Relaxed point defects in SbAl2Te2Li (I-4m2)

Each is one defect in a periodic cell, named by the atoms that it adds and removes. Nearby atoms may have rearranged, and its site needn't be the most stable one. Unless it was free, the lattice is the bulk crystal's, which may come from another functional.

Te in place of one Sb atom (Al50Li25Sb24Te51, charge +1), relaxed in r2SCAN:
150
Lattice="-10.7865 -10.7865 -9.604 -10.7865 10.7865 -9.604 10.7865 -10.7865 -9.604" pbc="T T T"
Te -8.636 -12.921 -25.725
Te -8.635 -8.652 -25.721
Li -8.627 -10.781 -23.984
Li -12.934 -6.478 -24.005
Li -8.628 -6.474 -24.005
Te -6.471 -15.099 -22.319
Te -6.468 -10.787 -22.316
Te -10.786 -6.473 -22.313
Te -6.472 -6.476 -22.318
Al -2.182 -17.243 -20.754
Al -6.478 -12.947 -20.761
Al -2.161 -12.942 -20.754
Al -10.789 -8.63 -20.759
Al -6.478 -8.632 -20.761
Al -2.162 -8.636 -20.755
Al -15.093 -4.322 -20.767
Al -10.79 -4.316 -20.764
Al -6.487 -4.322 -20.768
Al -2.181 -4.337 -20.755
Sb -4.321 -12.944 -19.207
Sb -0.002 -12.95 -19.201
Sb -8.633 -8.633 -19.208
Sb -4.32 -8.635 -19.207
Sb -0.002 -8.632 -19.204
Sb -12.944 -4.323 -19.208
Sb -8.635 -4.32 -19.209
Sb -4.332 -4.333 -19.208
Sb -17.246 -0.004 -19.186
Sb -4.333 -0.004 -19.189
Te -0.004 -0.005 -19.206
Al -8.629 -10.79 -17.655
Al -12.945 -6.48 -17.653
Al -8.631 -6.478 -17.654
Al -17.244 -2.183 -17.661
Al -12.942 -2.163 -17.66
Al -8.634 -2.163 -17.659
Al -4.336 -2.182 -17.662
Al -0.004 -19.333 -17.615
Al -4.32 -15.093 -17.646
Al -0.003 -15.095 -17.634
Al -4.315 -10.79 -17.649
Al -0.002 -10.79 -17.645
Al -4.32 -6.488 -17.646
Al -0.002 -6.488 -17.638
Al -0.003 -2.249 -17.62
Te -2.16 -15.115 -16.094
Te 2.159 -15.112 -16.096
Te -6.472 -10.787 -16.102
Te -2.158 -10.787 -16.099
Te 2.158 -10.786 -16.099
Te -15.097 -6.473 -16.097
Te -10.785 -6.468 -16.101
Te -6.474 -6.472 -16.098
Te -2.158 -6.461 -16.098
Te 2.159 -6.462 -16.098
Te -15.102 -2.157 -16.102
Te -10.786 -2.155 -16.103
Te -6.47 -2.157 -16.102
Te -2.155 -2.134 -16.121
Te -2.156 2.132 -16.118
Te -15.103 2.156 -16.101
Te -10.788 2.156 -16.102
Te -6.47 2.156 -16.103
Li -6.475 -12.935 -14.409
Li -2.152 -12.94 -14.404
Li 2.167 -12.939 -14.404
Li -10.779 -8.627 -14.433
Li -6.475 -8.628 -14.408
Li -2.152 -8.622 -14.405
Li 2.165 -8.622 -14.405
Li -15.096 -4.311 -14.406
Li -10.78 -4.306 -14.41
Li -6.464 -4.311 -14.406
Li -2.146 -4.3 -14.404
Li 2.159 -4.3 -14.405
Li -15.093 0.005 -14.403
Li -10.779 0.006 -14.406
Li -6.466 0.005 -14.403
Li -2.144 0.004 -14.38
Li -15.097 4.321 -14.406
Li -10.781 4.319 -14.41
Li -6.464 4.321 -14.406
Te -4.326 -12.948 -12.714
Te 0.002 -12.945 -12.712
Te 4.329 -12.946 -12.712
Te -12.917 -8.635 -12.691
Te -8.654 -8.635 -12.692
Te -4.326 -8.629 -12.715
Te 0.001 -8.63 -12.711
Te 4.327 -8.628 -12.713
Te -12.942 -4.315 -12.71
Te -8.629 -4.317 -12.712
Te -4.314 -4.311 -12.715
Te 0.001 -4.316 -12.711
Te -12.94 0 -12.709
Te -8.628 -0.004 -12.709
Te -4.315 -0.002 -12.714
Te 0.003 -0.002 -12.704
Te -12.944 4.314 -12.712
Te -8.631 4.313 -12.711
Te -4.316 4.31 -12.713
Al -8.547 -10.792 -11.195
Al -4.31 -10.791 -11.173
Al -0.003 -10.79 -11.163
Al 4.301 -10.79 -11.173
Al 8.542 -10.791 -11.194
Al -4.307 -6.471 -11.165
Al -0.003 -6.477 -11.161
Al 4.299 -6.471 -11.164
Al -8.631 -2.159 -11.151
Al -4.315 -2.16 -11.157
Al -0.002 -2.165 -11.155
Al -8.63 2.148 -11.152
Al -4.315 2.152 -11.158
Al -8.615 -6.457 -11.15
Al -8.612 6.448 -11.15
Sb -2.163 -10.79 -9.608
Sb 2.156 -10.79 -9.607
Sb -10.791 -6.459 -9.623
Sb -6.462 -6.462 -9.604
Sb -2.158 -6.472 -9.605
Sb 2.151 -6.473 -9.604
Sb 6.454 -6.46 -9.603
Sb -6.472 -2.158 -9.602
Sb -2.158 -2.16 -9.604
Sb 2.154 -2.159 -9.603
Sb -6.472 2.149 -9.603
Sb -2.159 2.153 -9.605
Sb -10.79 6.45 -9.626
Sb -6.46 6.452 -9.602
Al -6.458 -8.613 -8.056
Al -2.157 -8.631 -8.056
Al 2.151 -8.632 -8.054
Al 6.451 -8.614 -8.058
Al -2.164 -0.004 -8.052
Al -6.471 -4.307 -8.042
Al -2.159 -4.315 -8.05
Al 2.155 -4.315 -8.05
Al -6.475 -0.005 -8.045
Al -6.47 4.296 -8.041
Te -4.311 -4.314 -6.493
Te 0 -4.317 -6.495
Te 4.312 -4.316 -6.494
Te -4.313 0 -6.496
Te -0.001 0.002 -6.504
Li -4.298 -2.147 -4.803
Li 0.007 -2.146 -4.829
Li -4.298 2.158 -4.802
Te -2.131 -2.156 -3.089
Te 2.132 -2.158 -3.09

Al in place of one Li atom (Al51Li24Sb25Te50, charge +2), relaxed in r2SCAN:
150
Lattice="-10.7865 -10.7865 -9.604 -10.7865 10.7865 -9.604 10.7865 -10.7865 -9.604" pbc="T T T"
Te -12.938 -8.628 -25.722
Te -8.644 -8.628 -25.726
Li -8.631 -10.777 -24.013
Li -12.933 -6.473 -24.009
Li -8.632 -6.475 -24.011
Te -10.786 -10.782 -22.299
Te -6.485 -10.783 -22.304
Te -10.785 -6.486 -22.296
Te -6.487 -6.488 -22.302
Al -2.143 -17.169 -20.781
Al -2.162 -12.908 -20.763
Al -10.789 -8.635 -20.75
Al -6.46 -8.636 -20.753
Al -2.156 -8.633 -20.765
Al -2.165 -4.361 -20.761
Al -6.483 -12.925 -20.74
Al -15.095 -4.346 -20.738
Al -10.791 -4.336 -20.739
Al -6.485 -4.346 -20.738
Sb -4.313 -12.943 -19.209
Sb -8.629 -8.636 -19.189
Sb -4.308 -8.632 -19.2
Sb -12.936 -4.331 -19.166
Sb -8.645 -4.332 -19.167
Sb -4.316 -4.323 -19.207
Sb -8.637 -0.001 -19.206
Al -0.006 -19.419 -17.667
Al -4.294 -15.113 -17.678
Al -0.006 -15.088 -17.663
Al -4.278 -10.792 -17.654
Al -0.003 -10.785 -17.65
Al -4.279 -6.474 -17.651
Al -17.289 -2.152 -17.678
Al -4.295 -2.152 -17.677
Al -0.006 -2.179 -17.663
Al -8.539 -10.776 -17.636
Al -13.038 -6.497 -17.634
Al -8.54 -6.497 -17.633
Al -0.003 -6.482 -17.649
Al -12.96 -2.151 -17.646
Al -8.622 -2.152 -17.645
Te -2.153 -15.113 -16.113
Te 2.143 -15.116 -16.114
Te -6.427 -10.813 -16.071
Te -2.146 -10.794 -16.085
Te 2.141 -10.794 -16.084
Te -2.147 -6.47 -16.084
Te 2.142 -6.47 -16.084
Te -6.428 -6.45 -16.068
Te -10.791 -2.19 -16.105
Te -15.133 -2.133 -16.123
Te -6.449 -2.132 -16.122
Te -2.152 -2.145 -16.112
Te 2.142 -2.145 -16.115
Te -15.129 2.158 -16.127
Te -10.791 2.152 -16.099
Te -6.451 2.158 -16.125
Te -10.787 -10.783 -16.001
Te -10.788 -6.489 -15.998
Li -6.405 -8.629 -14.475
Li -6.42 -12.992 -14.406
Li -2.141 -12.957 -14.401
Li 2.149 -12.959 -14.403
Al -10.792 -8.636 -14.408
Li -2.167 -8.629 -14.397
Li 2.165 -8.628 -14.398
Li -15.147 -4.262 -14.407
Li -6.418 -4.261 -14.407
Li -2.14 -4.297 -14.404
Li 2.15 -4.296 -14.406
Li -15.115 0.017 -14.411
Li -10.784 -0.01 -14.414
Li -6.452 0.017 -14.409
Li -2.147 0.01 -14.407
Li -15.117 4.305 -14.41
Li -10.785 4.321 -14.413
Li -6.45 4.304 -14.406
Li -10.784 -4.246 -14.338
Te -12.937 -8.631 -12.811
Te -8.648 -8.632 -12.813
Te -4.291 -12.976 -12.69
Te 0.002 -12.971 -12.688
Te 4.289 -12.976 -12.689
Te -4.347 -8.634 -12.71
Te -0.004 -8.635 -12.715
Te 4.336 -8.635 -12.708
Te -12.968 -4.27 -12.743
Te -8.607 -4.271 -12.745
Te -4.289 -4.292 -12.692
Te 0.002 -4.297 -12.691
Te 4.29 -4.292 -12.691
Te -12.951 0.011 -12.728
Te -8.625 0.01 -12.729
Te -4.301 0.004 -12.701
Te -12.951 4.297 -12.729
Te -8.625 4.299 -12.728
Te -4.299 4.298 -12.697
Al -8.655 -10.883 -11.178
Al 8.642 -10.883 -11.179
Al -4.31 -10.803 -11.166
Al -0.005 -10.793 -11.16
Al 4.298 -10.804 -11.164
Al -4.31 -6.466 -11.168
Al -0.004 -6.476 -11.163
Al 4.3 -6.465 -11.166
Al -8.654 -6.383 -11.178
Al -8.63 -2.122 -11.16
Al -8.637 2.154 -11.162
Al -8.631 6.427 -11.157
Al -4.309 -2.138 -11.136
Al -0.004 -2.147 -11.138
Al -4.334 2.149 -11.147
Sb -6.49 -10.779 -9.646
Sb -2.16 -10.788 -9.605
Sb 6.479 -10.78 -9.645
Sb -10.791 -6.471 -9.622
Sb -6.489 -6.487 -9.646
Sb -2.159 -6.481 -9.607
Sb 2.15 -6.481 -9.605
Sb 6.48 -6.487 -9.644
Sb -6.478 -2.158 -9.605
Sb -2.15 -2.154 -9.565
Sb 2.143 -2.154 -9.566
Sb -10.788 -2.15 -9.613
Sb -2.163 2.149 -9.585
Sb -10.788 2.155 -9.605
Sb -6.486 2.153 -9.596
Sb -10.79 6.455 -9.613
Sb -6.478 6.465 -9.604
Al -6.494 -8.634 -8.073
Al 6.486 -8.634 -8.071
Al -6.503 -4.327 -8.074
Al -6.517 -0.007 -8.05
Al -2.163 -8.634 -8.047
Al 2.156 -8.634 -8.045
Al -2.175 -4.333 -8.045
Al 2.165 -4.332 -8.042
Al -2.251 0.01 -8.03
Al -6.515 4.312 -8.05
Te -4.346 -4.342 -6.52
Te -0.005 -4.295 -6.503
Te 4.339 -4.343 -6.519
Te -4.366 -0.025 -6.467
Te -4.365 4.335 -6.465
Li -4.387 2.157 -4.866
Li -4.362 -2.206 -4.803
Li 0 -2.233 -4.739
Te -2.182 -2.211 -3.139
Te 2.177 -2.209 -3.141
Sb -0.007 -0.008 -0.019
